Crystal record: MgLuCuP2 (P3m1)

This crystal was modelled from MgYCuP2 (P3m1; itself a constructed crystal) by replacing Y by Lu.

r2SCAN: meta-GGA DFT (our DFT code), gave the structure
HSE06: hybrid DFT (our DFT code), at the r2SCAN geometry
PBEsol: plane-wave DFT (our DFT code), relaxed for itself

Computing times, on virtual CPUs of a shared AMD EPYC server
Method | k-points | One run
r2SCAN (our DFT code) | 11×11×6 | 75 s on 1 CPU
PBEsol (our DFT code) | 11×11×6 | 41 s on 1 CPU
r2SCAN+SOC (our DFT code) | 11×11×6 | 2.3 min on 1 CPU
TASK (GPAW) | 11×11×6 | not given
HSEsol (our DFT code) | 6×6×3 | 64 s on 1 CPU
HSE06 (our DFT code) | 10×10×6 | 84 s on 6 CPUs
One run is the wall time to compute the 5-atom cell from scratch, at fixed geometry with those k-points, plus any analysis of its bands, orbitals and charges, which differs between methods.

The formation energy's elemental references include orthorhombic P. For the thermal conductivity, force constants were fitted to randomly displaced supercells, with k-meshes of their own, for the phonons' Boltzmann equation with three-phonon, four-phonon and isotope scattering. The crystal is perfect, ordered and at its 0 K volume, and conduction and scattering by electrons are left out. With r2SCAN or PBEsol, half of about 90 measured crystals came within a fifth and nine in ten within a factor of 2, not counting the softest and most anharmonic, for which no value is given. Heat that tunnels between modes is added, by Wigner's formula. Where vibrations are sensitive to thermal motion, as here, PBEsol has typically come out a sixth too low. A learned potential lacks long-range dipole forces, and is typically 10 to 25% from DFT.

Band gap (eV): r2SCAN gives 0.23, HSE06 gives 0.62, PBEsol gives 0.00
Formation energy (eV/atom): r2SCAN gives −1.019, PBEsol gives −0.888
Volume per atom (Å³): r2SCAN gives 18.33, PBEsol gives 17.84
Mean lattice thermal conductivity at 300 K (W/(m K)): r2SCAN gives 2.34

At 0 K, r2SCAN finds no imaginary vibration at the zone centre.

The crystal is trigonal (P3m1). Its primitive cell in fractional coordinates:
a, b, c = 3.969, 3.969, 6.719 Å; α, β, γ = 90°, 90°, 120°
Mg 0.3333 0.6667 0.3992
P 0.3333 0.6667 0.7702
P 0.6667 0.3333 0.2455
Cu 0.6667 0.3333 0.6881
Lu 0 0 0.0004